Relaxed structures from a DFT study of interstitial H in amorphous InGaZnO4 of low density (5.24 g/cm³)

They can include metastable forms and reference structures, such as a clean host or a free molecule. Learned potentials proposed many of the starting structures, and made any amorphous part.

A periodic cell (24 Ga, 1 H, 24 In, 96 O and 24 Zn atoms, charge -1), relaxed in HSE06:
169
Lattice="13.3354 0 0 0 13.3354 0 0 0 13.3354" pbc="T T T"
Ga 11.085 1.23 0.145
O 13.185 5.057 0.146
O 6.205 8.928 0.178
In 12.835 9.749 0.287
O 9.325 1.84 0.376
O 6.66 0.554 0.474
O 4.572 3.334 0.547
In 1.078 6.625 0.521
O 4.477 11.29 0.484
Ga 8.969 3.622 0.627
Ga 5.544 4.906 0.647
Zn 7.358 7.336 0.583
O 3.078 6.942 0.663
Zn 4.982 13.059 0.734
O 10.854 9.94 0.841
Zn 0.086 3.359 0.928
O 7.173 3.94 1.059
Zn 6.05 2.272 1.166
Ga 1.978 0.901 1.259
O 8.715 12.364 1.432
O 1.767 2.692 1.475
O 0.069 8.168 1.513
O 11.481 0.158 1.628
In 5.58 10.035 1.769
O 3.657 0.5 1.865
In 10.616 11.616 1.947
O 12.058 2.783 2.223
In 3.348 3.756 2.234
O 9.53 4.261 2.273
O 4.856 5.3 2.343
O 7.703 6.717 2.381
O 12.934 10.736 2.374
O 0.744 0.299 2.543
O 4.023 8.887 2.484
In 7.445 0.035 2.667
O 1.948 5.402 2.673
In 3.592 6.866 2.778
Ga 12.434 1.123 2.89
Zn 7.708 4.832 2.865
O 2.454 11.392 2.936
O 5.871 11.915 2.942
O 6.18 1.612 3.04
Ga 13.197 9.007 3.143
Ga 11.069 4.041 3.212
Ga 0.733 11.914 3.224
O 6.842 9.32 3.326
O 12.288 5.447 3.396
Ga 2.961 9.763 3.672
In 4 12.66 3.667
Ga 0.668 4.923 3.903
Ga 7.567 7.721 3.897
O 10.346 11.331 3.953
O 1.451 8.84 4.055
O 3.936 3.083 4.159
O 11.97 8.513 4.348
O 0.735 3.172 4.434
O 6.9 4.049 4.443
Ga 5.716 2.658 4.488
O 11.988 0.863 4.606
O 8.115 0.187 4.691
O 4.122 10.607 4.819
In 6.47 10.721 4.786
O 10.881 3.461 4.899
Zn 12.116 6.673 4.916
O 3.536 7.245 4.868
O 9.049 8.191 4.904
Zn 10.45 9.597 4.873
O 0.344 11.893 5.005
O 3.024 0.362 5.091
O 6.624 6.743 5.221
Ga 9.48 12.362 5.214
In 2.382 2.285 5.306
Zn 12.491 2.562 5.541
O 0.67 5.91 5.492
Zn 1.767 7.601 5.619
O 8.293 11.064 5.754
Ga 7.209 5.082 5.924
O 5.649 12.313 5.932
O 9.003 5.422 6.003
Ga 12.466 13.014 5.964
Zn 1.772 12.656 6.111
Ga 6.904 0.272 6.186
O 5.938 1.872 6.178
In 5.015 7.673 6.261
Ga 9.426 7.14 6.377
O 6.229 9.465 6.508
O 10.645 12.792 6.514
O 0.575 0.945 6.554
Zn 10.483 4.267 6.573
O 11.226 6.821 6.641
In 4.409 10.748 6.919
Zn 0.752 4.649 7.048
O 10.485 9.676 6.959
O 2.048 3.1 7.148
O 0.899 8.307 7.195
O 12.371 3.59 7.277
In 8.26 9.793 7.351
H 12.839 12.266 7.401
O 3.714 8.84 7.471
O 6.997 4.254 7.552
O 2.504 11.658 7.559
In 12.133 8.401 7.66
O 7.697 0.158 7.835
O 8.452 7.784 7.81
Zn 11.278 11.364 7.767
O 5.327 6.411 7.879
Zn 1.331 10.151 8.049
Ga 1.127 1.779 8.115
In 5.831 2.428 8.301
O 9.887 3.538 8.302
O 12.764 10.206 8.53
O 1.576 5.336 8.662
Ga 8.282 4.154 8.922
Ga 11.67 3.055 9.009
Zn 3.932 5.436 8.96
In 6.955 6.928 8.982
O 4.803 11.071 8.962
In 8.934 1.193 9.109
In 1.501 7.369 9.074
O 7.981 10.782 9.145
O 5.2 0.552 9.153
O 2.406 1.088 9.244
O 4.459 3.634 9.223
In 3.434 12.699 9.241
O 12.753 7.444 9.43
O 0.029 2.228 9.5
In 6.501 12.304 9.505
O 10.853 1.44 9.577
O 7.521 2.604 9.581
In 4.188 8.868 9.557
O 2.026 9.378 9.721
O 10.786 11.765 9.662
O 3.369 6.964 9.943
Zn 0.723 4.292 10.04
O 8.208 5.653 9.964
Zn 3.126 2.702 10.124
O 6.2 8.442 10.114
O 12.122 4.399 10.231
Zn 12.44 10.737 10.348
Ga 9.173 11.49 10.372
Zn 11.62 0.05 10.634
O 8.238 13.136 10.669
O 13.303 12.433 10.815
Ga 12.37 7.686 11.177
O 3.074 12.072 11.237
O 1.832 3.364 11.306
O 6.045 11.318 11.405
Zn 0.595 1.933 11.597
Zn 9.163 6.235 11.588
Zn 1.9 9.17 11.656
O 11.825 9.423 11.662
In 7.099 9.473 11.667
O 3.885 9.201 11.766
O 11.077 6.662 11.872
O 8.826 10.661 11.941
Ga 4.359 10.976 12.035
Ga 1.359 12.264 11.976
O 0.682 7.69 12.057
In 11.625 4.634 12.188
O 10.571 13.234 12.312
O 8.522 7.912 12.39
O 9.587 4.516 12.525
Zn 9.986 9.211 12.634
O 12.307 2.426 12.741
O 1.137 10.621 12.766
In 8.496 13.288 12.841
O 1.384 0.522 12.886
Zn 4.501 7.674 12.89
O 5.912 6.305 12.955

A periodic cell (24 Ga, 1 H, 24 In, 96 O and 24 Zn atoms, charge -1), relaxed in r2SCAN:
169
Lattice="13.3354 0 0 0 13.3354 0 0 0 13.3354" pbc="T T T"
Ga 11.11 1.192 0.134
O 13.255 5 0.078
O 6.194 8.927 0.193
O 1.92 10.179 0.285
O 9.33 1.73 0.431
In 13.146 9.755 0.35
O 4.609 3.274 0.538
In 0.99 6.667 0.493
O 3.026 6.94 0.539
O 6.663 0.341 0.59
Ga 8.952 3.523 0.568
Ga 5.618 4.837 0.623
Zn 7.347 7.334 0.586
O 11.104 9.992 0.679
Zn 0.25 3.26 0.762
Zn 4.987 12.624 0.773
H 2.475 9.734 0.945
O 7.17 3.815 1.083
Zn 5.97 2.081 1.175
Ga 2.125 0.774 1.405
O 8.871 12.269 1.537
O 11.633 0.164 1.616
O 1.839 2.589 1.561
O 0.131 8.127 1.706
In 5.588 10.025 1.781
O 3.829 0.328 1.938
In 10.822 11.578 1.96
O 12.176 2.833 2.154
In 3.381 3.78 2.197
O 9.579 4.271 2.156
O 4.873 5.33 2.288
O 3.862 8.992 2.323
O 7.713 6.666 2.371
O 12.975 10.764 2.472
In 3.598 6.914 2.628
O 1.994 5.42 2.66
In 7.543 13.329 2.678
O 0.881 0.298 2.773
Ga 12.576 1.189 2.838
Zn 7.784 4.77 2.838
O 5.952 11.84 2.942
O 6.23 1.537 3.097
Ga 11.12 4.073 3.095
O 2.555 11.361 3.176
Ga 13.181 9.024 3.267
O 12.317 5.493 3.382
O 6.765 9.22 3.353
Ga 0.829 11.872 3.357
Ga 0.693 4.951 3.865
Ga 7.551 7.646 3.901
Ga 3.034 9.639 3.852
In 4.147 12.628 3.857
O 10.449 11.321 4.003
O 4.01 3.092 4.129
O 1.373 9.02 4.277
O 0.724 3.179 4.374
O 6.938 4.053 4.43
O 11.933 8.5 4.444
Ga 5.786 2.643 4.491
O 12.019 1.011 4.566
O 8.23 0.175 4.744
O 3.523 7.56 4.727
O 10.808 3.543 4.791
In 6.568 10.656 4.822
Zn 12.104 6.638 4.949
O 8.996 8.22 4.925
Zn 10.415 9.585 4.925
O 4.285 10.486 4.891
O 0.302 11.842 5.134
O 2.986 0.345 5.183
In 2.42 2.298 5.175
O 6.54 6.74 5.222
Ga 9.548 12.315 5.261
Zn 12.427 2.736 5.456
O 0.724 5.911 5.485
Zn 1.732 7.623 5.638
O 8.373 11.026 5.843
O 5.671 12.376 5.795
Ga 12.458 13.096 5.796
Ga 7.192 5.105 5.916
O 8.979 5.48 5.871
Ga 6.967 0.282 6.2
O 6.015 1.894 6.209
Zn 1.778 12.613 6.219
In 4.98 7.731 6.271
Ga 9.417 7.161 6.392
Zn 10.472 4.392 6.485
O 10.842 12.665 6.548
O 6.271 9.489 6.611
O 11.217 6.8 6.673
O 0.373 0.501 6.945
O 1.906 2.979 7.017
O 10.461 9.602 7.046
In 4.47 10.775 6.977
Zn 0.775 4.64 7.056
O 12.326 3.726 7.152
O 0.919 8.277 7.267
O 3.694 8.874 7.527
In 8.253 9.751 7.489
O 6.98 4.366 7.589
O 2.572 11.64 7.629
In 12.16 8.402 7.714
O 7.787 0.03 7.822
O 8.4 7.708 7.828
Zn 11.19 11.277 7.843
O 5.201 6.427 7.88
Ga 1.112 1.698 8.123
Zn 1.419 10.107 8.062
O 9.895 3.67 8.223
In 5.801 2.459 8.328
O 12.825 10.377 8.434
O 1.666 5.315 8.66
Ga 11.642 3.181 8.922
Ga 8.303 4.182 8.932
Zn 3.866 5.462 9.003
In 6.874 6.849 8.993
O 4.874 11.089 9.002
In 8.944 1.16 9.133
O 5.268 0.55 9.166
O 2.506 1.158 9.18
In 1.532 7.356 9.164
O 0.041 2.479 9.331
O 4.427 3.661 9.262
O 8.065 10.695 9.326
In 3.476 12.721 9.327
O 10.872 1.531 9.506
O 7.541 2.605 9.53
O 12.792 7.433 9.475
In 6.567 12.294 9.589
In 4.194 8.925 9.65
O 10.869 11.859 9.696
O 2.027 9.369 9.779
Zn 0.695 4.301 10.04
O 8.162 5.64 10.029
O 3.389 6.972 10.105
O 6.204 8.421 10.129
Zn 3.074 2.763 10.172
O 12.084 4.499 10.191
Zn 12.396 10.619 10.354
Ga 9.297 11.473 10.492
Zn 11.641 0.16 10.625
O 0.202 0.051 10.73
O 8.297 13.126 10.677
O 11.174 9.281 11.055
Ga 12.154 7.727 11.16
O 2.991 12.014 11.269
Zn 0.517 1.83 11.42
O 1.742 3.312 11.361
O 6.024 11.347 11.47
Zn 9.141 6.235 11.638
Zn 1.878 9.396 11.722
In 7.105 9.51 11.667
O 3.946 9.31 11.827
O 0.241 10.854 11.863
Ga 1.245 12.413 11.893
O 11.044 6.585 11.99
O 8.777 10.832 12.129
In 11.603 4.557 12.186
O 0.373 8.03 12.239
Ga 4.351 11.104 12.28
O 10.615 13.194 12.291
O 9.524 4.415 12.441
O 8.51 7.958 12.415
Zn 9.999 9.265 12.632
O 12.289 2.427 12.698
Zn 4.476 7.632 12.761
O 5.917 6.283 12.948
In 8.527 13.084 12.907
O 1.397 0.366 13.152

A periodic cell (24 Ga, 1 H, 24 In, 96 O and 24 Zn atoms, charge -1), relaxed in HSE06:
169
Lattice="13.3354 0 0 0 13.3354 0 0 0 13.3354" pbc="T T T"
Ga 11.098 1.205 0.134
O 13.259 5.013 0.074
O 6.199 8.951 0.22
In 13.133 9.764 0.338
O 1.901 10.172 0.285
O 9.325 1.755 0.422
In 0.969 6.691 0.466
O 6.664 0.357 0.578
O 4.614 3.287 0.559
Ga 8.959 3.544 0.57
Ga 5.608 4.851 0.637
O 2.992 6.949 0.578
Zn 7.344 7.344 0.597
O 11.101 10.025 0.661
Zn 0.243 3.281 0.789
Zn 4.977 12.655 0.763
H 2.455 9.735 0.944
O 7.178 3.848 1.071
Zn 6.006 2.108 1.164
Ga 2.126 0.788 1.402
O 8.856 12.294 1.527
O 11.604 0.165 1.614
O 1.848 2.6 1.567
O 0.079 8.124 1.668
In 5.592 10.022 1.809
In 10.795 11.584 1.947
O 3.816 0.322 1.955
O 12.184 2.827 2.176
In 3.388 3.778 2.214
O 9.586 4.275 2.161
O 4.857 5.341 2.293
O 7.72 6.685 2.388
O 3.892 8.971 2.352
O 12.976 10.754 2.462
O 0.861 0.277 2.729
O 2.016 5.399 2.714
In 3.58 6.903 2.661
In 7.524 13.324 2.676
Ga 12.564 1.171 2.831
Zn 7.792 4.784 2.839
O 5.937 11.842 2.946
O 6.268 1.565 3.082
Ga 11.117 4.061 3.107
Ga 13.182 9.015 3.237
O 2.55 11.346 3.172
Ga 0.826 11.865 3.336
O 12.319 5.466 3.413
O 6.782 9.241 3.373
Ga 0.698 4.94 3.891
Ga 7.559 7.661 3.917
Ga 3.037 9.637 3.85
In 4.124 12.613 3.851
O 10.423 11.305 3.975
O 4.025 3.083 4.134
O 1.392 8.959 4.217
O 0.745 3.176 4.406
O 6.943 4.063 4.433
O 11.946 8.497 4.419
Ga 5.805 2.643 4.488
O 12.043 0.995 4.563
O 8.225 0.16 4.732
O 10.787 3.504 4.787
O 3.546 7.54 4.758
In 6.558 10.667 4.833
O 9.009 8.208 4.938
Zn 10.431 9.572 4.915
O 4.267 10.498 4.901
Zn 12.117 6.648 4.959
O 0.318 11.841 5.113
O 2.976 0.349 5.158
In 2.447 2.307 5.191
O 6.556 6.742 5.232
Ga 9.549 12.305 5.242
Zn 12.426 2.728 5.447
O 0.722 5.906 5.499
Zn 1.74 7.613 5.634
O 8.363 11.038 5.838
O 5.676 12.365 5.807
Ga 12.472 13.08 5.788
Ga 7.195 5.104 5.924
O 8.98 5.485 5.93
Ga 6.971 0.275 6.195
O 6.006 1.878 6.196
Zn 1.788 12.611 6.213
In 5.004 7.718 6.287
Ga 9.434 7.168 6.415
Zn 10.426 4.317 6.486
O 10.853 12.641 6.515
O 6.277 9.487 6.599
O 11.232 6.844 6.679
O 0.368 0.46 6.963
O 1.894 2.948 7.022
O 10.47 9.614 7.041
In 4.476 10.752 6.983
Zn 0.759 4.617 7.062
O 12.302 3.707 7.152
O 0.928 8.295 7.257
O 3.737 8.854 7.545
In 8.264 9.77 7.47
O 6.98 4.302 7.56
O 2.586 11.629 7.618
In 12.173 8.42 7.717
O 7.779 0.083 7.826
O 8.416 7.745 7.839
O 5.276 6.424 7.89
Zn 11.183 11.285 7.851
Ga 1.1 1.669 8.128
Zn 1.413 10.119 8.078
O 9.871 3.652 8.246
In 5.813 2.442 8.317
O 12.82 10.38 8.441
O 1.655 5.317 8.649
Ga 11.632 3.169 8.926
Ga 8.275 4.187 8.928
Zn 3.91 5.454 8.993
In 6.907 6.913 9.018
O 4.875 11.093 8.994
In 1.546 7.351 9.129
O 5.263 0.545 9.17
O 2.493 1.121 9.179
In 8.918 1.187 9.155
O 4.426 3.637 9.225
O 0.029 2.464 9.319
O 8.065 10.748 9.274
In 3.482 12.706 9.318
O 10.847 1.525 9.499
O 12.814 7.447 9.462
O 7.519 2.62 9.556
In 6.555 12.296 9.593
In 4.195 8.917 9.661
O 10.857 11.854 9.707
O 2.04 9.352 9.77
Zn 0.7 4.283 10.023
O 8.16 5.653 10.012
O 3.395 6.967 10.063
O 6.209 8.454 10.149
Zn 3.091 2.725 10.154
O 12.088 4.472 10.198
Zn 12.381 10.624 10.362
Ga 9.27 11.492 10.478
Zn 11.622 0.166 10.623
O 8.276 13.138 10.683
O 0.179 0.057 10.758
Ga 12.166 7.725 11.141
O 11.184 9.27 11.058
O 1.758 3.3 11.331
O 2.986 11.999 11.252
Zn 0.528 1.832 11.441
O 6.014 11.337 11.46
Zn 9.155 6.241 11.631
Zn 1.867 9.406 11.71
In 7.092 9.518 11.704
O 3.938 9.299 11.832
O 0.245 10.861 11.863
Ga 1.25 12.419 11.886
O 11.062 6.576 11.958
O 8.764 10.827 12.104
In 11.615 4.561 12.181
O 0.372 8.038 12.225
Ga 4.346 11.094 12.275
O 10.587 13.218 12.292
O 8.504 7.959 12.422
O 9.548 4.433 12.455
Zn 9.995 9.276 12.617
O 12.288 2.434 12.719
Zn 4.448 7.635 12.799
In 8.52 13.115 12.906
O 5.896 6.301 12.973
O 1.447 0.375 13.132

A periodic cell (24 Ga, 24 In, 96 O and 24 Zn atoms), relaxed in r2SCAN:
168
Lattice="13.3354 0 0 0 13.3354 0 0 0 13.3354" pbc="T T T"
Ga 11.135 1.219 0.106
O 13.175 5.049 0.065
O 5.04 11.237 0.091
O 6.162 8.765 0.205
O 1.867 11.054 0.256
O 9.361 1.767 0.426
In 13.323 9.897 0.369
In 0.977 6.65 0.54
O 6.748 0.511 0.603
O 4.577 3.275 0.557
Ga 8.932 3.548 0.56
Ga 5.585 4.833 0.627
O 3.017 6.899 0.617
Zn 7.367 7.206 0.623
O 11.22 10.078 0.607
Zn 5.026 12.995 0.65
Zn 0.18 3.314 0.725
O 7.149 3.812 1.129
Ga 2.065 0.904 1.276
Zn 5.956 2.17 1.292
O 1.771 2.694 1.538
O 8.878 12.288 1.469
O 11.688 0.17 1.557
O 0.279 8.257 1.663
O 3.783 0.497 1.777
In 5.705 10.022 1.762
In 10.848 11.613 1.909
O 12.131 2.825 2.124
O 9.549 4.29 2.14
In 3.316 3.865 2.17
O 4.854 5.354 2.278
O 7.77 6.657 2.403
O 4.021 8.981 2.389
O 13.135 10.826 2.465
O 1.891 5.465 2.624
O 0.942 0.342 2.696
In 3.566 6.932 2.714
In 7.55 13.293 2.659
Ga 12.614 1.198 2.799
Zn 7.78 4.777 2.869
O 5.952 11.848 2.945
Ga 11.076 4.052 3.081
O 6.026 1.383 3.211
Ga -0.001 9.097 3.263
O 6.998 9.312 3.29
Ga 1.012 11.941 3.313
O 12.234 5.49 3.375
O 2.811 11.551 3.381
In 4.332 13.056 3.73
Ga 0.619 4.957 3.84
Ga 3.176 9.793 3.804
Ga 7.652 7.696 3.891
O 10.478 11.335 3.938
O 3.957 3.155 4.096
O 1.581 9.005 4.186
O 0.649 3.185 4.346
O 6.904 4.073 4.44
O 12.067 8.559 4.411
O 12.083 0.967 4.523
Ga 5.712 2.704 4.505
O 8.266 0.236 4.665
O 10.701 3.448 4.744
O 3.521 7.123 4.83
In 6.564 10.63 4.826
Zn 12.101 6.684 4.92
O 9.1 8.217 4.939
Zn 10.512 9.6 4.864
O 3.062 0.488 5.143
O 4.476 9.936 5.071
O 0.458 11.855 5.084
In 2.369 2.396 5.178
O 6.603 6.831 5.195
Ga 9.603 12.363 5.192
Zn 12.355 2.702 5.418
O 0.643 5.906 5.459
Zn 1.773 7.56 5.56
O 8.366 11.159 5.806
O 5.635 12.357 5.752
Ga 12.566 13.059 5.75
Ga 7.116 5.171 5.928
O 8.931 5.474 6.018
Ga 6.965 0.295 6.076
O 5.95 1.861 6.154
In 4.98 7.832 6.177
Zn 1.937 12.664 6.167
Ga 9.473 7.154 6.421
Zn 10.296 4.187 6.463
O 10.907 12.71 6.468
O 11.271 6.875 6.656
O 6.402 9.543 6.727
O 0.45 0.424 6.947
O 1.802 2.992 7.018
Zn 0.621 4.628 7.022
O 10.532 9.716 6.957
O 12.181 3.661 7.122
O 0.947 8.349 7.13
In 4.562 10.753 7.064
In 8.394 9.823 7.408
O 6.913 4.25 7.511
In 12.198 8.483 7.649
O 3.797 8.87 7.606
O 2.688 11.666 7.607
O 7.82 0.159 7.712
O 5.393 6.477 7.777
Zn 11.214 11.382 7.816
O 8.573 7.81 7.892
Zn 1.423 10.18 7.946
Ga 1.1 1.664 8.128
O 9.732 3.471 8.234
In 5.752 2.464 8.251
O 12.844 10.454 8.368
O 1.503 5.302 8.596
Ga 11.597 3.106 8.902
Ga 8.175 4.197 8.912
Zn 4.08 5.516 8.919
In 6.96 7.052 8.945
In 1.578 7.33 8.937
O 5.237 0.551 9.05
In 8.913 1.314 9.121
O 2.504 1.17 9.2
O 4.375 3.683 9.15
O 8.029 10.775 9.228
O 4.953 11.123 9.181
In 6.663 12.415 9.206
O 13.331 2.426 9.316
O 12.862 7.572 9.437
In 3.462 12.724 9.408
O 10.855 1.465 9.513
O 7.414 2.635 9.584
O 2.044 9.368 9.605
In 4.164 8.935 9.711
O 10.796 11.836 9.689
O 3.402 6.95 9.942
Zn 0.608 4.292 9.994
O 8.124 5.692 9.962
Zn 3.009 2.863 10.105
O 11.984 4.476 10.109
O 6.178 8.474 10.239
Zn 12.3 10.581 10.277
Ga 9.205 11.492 10.474
Zn 11.648 0.115 10.608
O 8.179 13.134 10.649
O 0.172 13.285 10.779
O 11.067 9.235 10.968
Ga 12.123 7.719 11.1
O 1.683 3.349 11.312
O 2.947 12.031 11.315
Zn 0.584 1.757 11.427
Zn 1.569 9.161 11.404
Zn 9.142 6.195 11.581
O 0.208 10.701 11.719
In 7.187 9.281 11.805
O 11.032 6.547 11.893
O 3.597 9.121 11.885
Ga 1.185 12.322 12.025
In 11.577 4.532 12.123
O 8.613 10.791 12.083
O 0.312 7.982 12.259
O 10.582 13.206 12.272
O 9.484 4.403 12.408
O 8.607 7.885 12.519
Zn 10.079 9.274 12.64
O 12.27 2.454 12.651
Ga 3.44 10.795 12.666
O 5.939 6.228 12.909
Zn 4.457 7.585 12.879
In 8.552 13.224 12.889
O 1.351 0.556 13.012
